Relaxed structures from a DFT study of Ruddlesden-Popper Sr4Ti3O10; (001) film at +3% biaxial strain

They can include metastable forms, forms that only their symmetry keeps from distorting, and reference structures, such as a clean host or a free molecule. Many lattices were held, and may come from another functional. Learned potentials proposed many of the starting structures, and made any amorphous part.

A crystal, started in the Ruddlesden–Popper n = 3 structure (Sr4Ti3O10), loosely relaxed in PBEsol while clamped as a (001) film:
{"group": "Fmm2", "cell": {"a": 5.661, "b": 27.456, "c": 5.661}, "sites": [["O", "8c", 0, 0.0696, 0.0198], ["O", "8c", 0, 0.2098, 0.0178], ["O", "8d", 0.2466, 0, 0.761], ["O", "16e", 0.2457, 0.1391, 0.7582], ["Sr", "8c", 0, 0.0684, 0.4824], ["Sr", "8c", 0, 0.2015, 0.4893], ["Ti", "4a", 0, 0, 0.9803], ["Ti", "8c", 0, 0.1405, 0.9825]]}

A crystal, started in the Ruddlesden–Popper n = 3 structure (Sr4Ti3O10), relaxed in PBEsol while clamped as a (001) film:
{"group": "Aea2", "cell": {"a": 5.661, "b": 27.394, "c": 5.661}, "sites": [["O", "8b", 0.0286, 0.2903, 0.5222], ["O", "8b", 0.0303, 0.0696, 0.024], ["O", "8b", 0.2444, 0.3646, 0.2626], ["O", "8b", 0.2456, 0.143, 0.7617], ["O", "8b", 0.2457, 0.4959, 0.2646], ["Sr", "8b", 0.003, 0.0685, 0.487], ["Sr", "8b", 0.0103, 0.2983, 0.9928], ["Ti", "4a", 0, 0, 0.9837], ["Ti", "8b", 0.0012, 0.1405, 0.9859]]}

A crystal, started in the Ruddlesden–Popper n = 3 structure (Sr4Ti3O10), relaxed in r2SCAN+rVV10 while clamped as a (001) film:
{"group": "Aea2", "cell": {"a": 5.671, "b": 27.508, "c": 5.671}, "sites": [["O", "8b", 0.0196, 0.2905, 0.5193], ["O", "8b", 0.0215, 0.0695, 0.022], ["O", "8b", 0.2447, 0.3637, 0.2622], ["O", "8b", 0.2456, 0.4971, 0.2643], ["O", "8b", 0.2456, 0.1416, 0.7619], ["Sr", "8b", 0.0024, 0.0685, 0.4893], ["Sr", "8b", 0.0069, 0.2983, 0.9946], ["Ti", "4a", 0, 0, 0.9843], ["Ti", "8b", 0.0008, 0.1403, 0.9867]]}

A crystal, started in the Ruddlesden–Popper n = 3 structure (Sr4Ti3O10), relaxed in LDA while clamped as a (001) film:
{"group": "Aea2", "cell": {"a": 5.607, "b": 27.138, "c": 5.607}, "sites": [["O", "8b", 0.0295, 0.29, 0.5215], ["O", "8b", 0.0319, 0.0697, 0.0231], ["O", "8b", 0.2452, 0.3648, 0.2606], ["O", "8b", 0.2464, 0.1431, 0.7602], ["O", "8b", 0.2464, 0.4956, 0.2626], ["Sr", "8b", 0.0028, 0.0686, 0.4888], ["Sr", "8b", 0.0101, 0.2984, 0.9944], ["Ti", "4a", 0, 0, 0.9859], ["Ti", "8b", 0.0012, 0.1405, 0.9884]]}
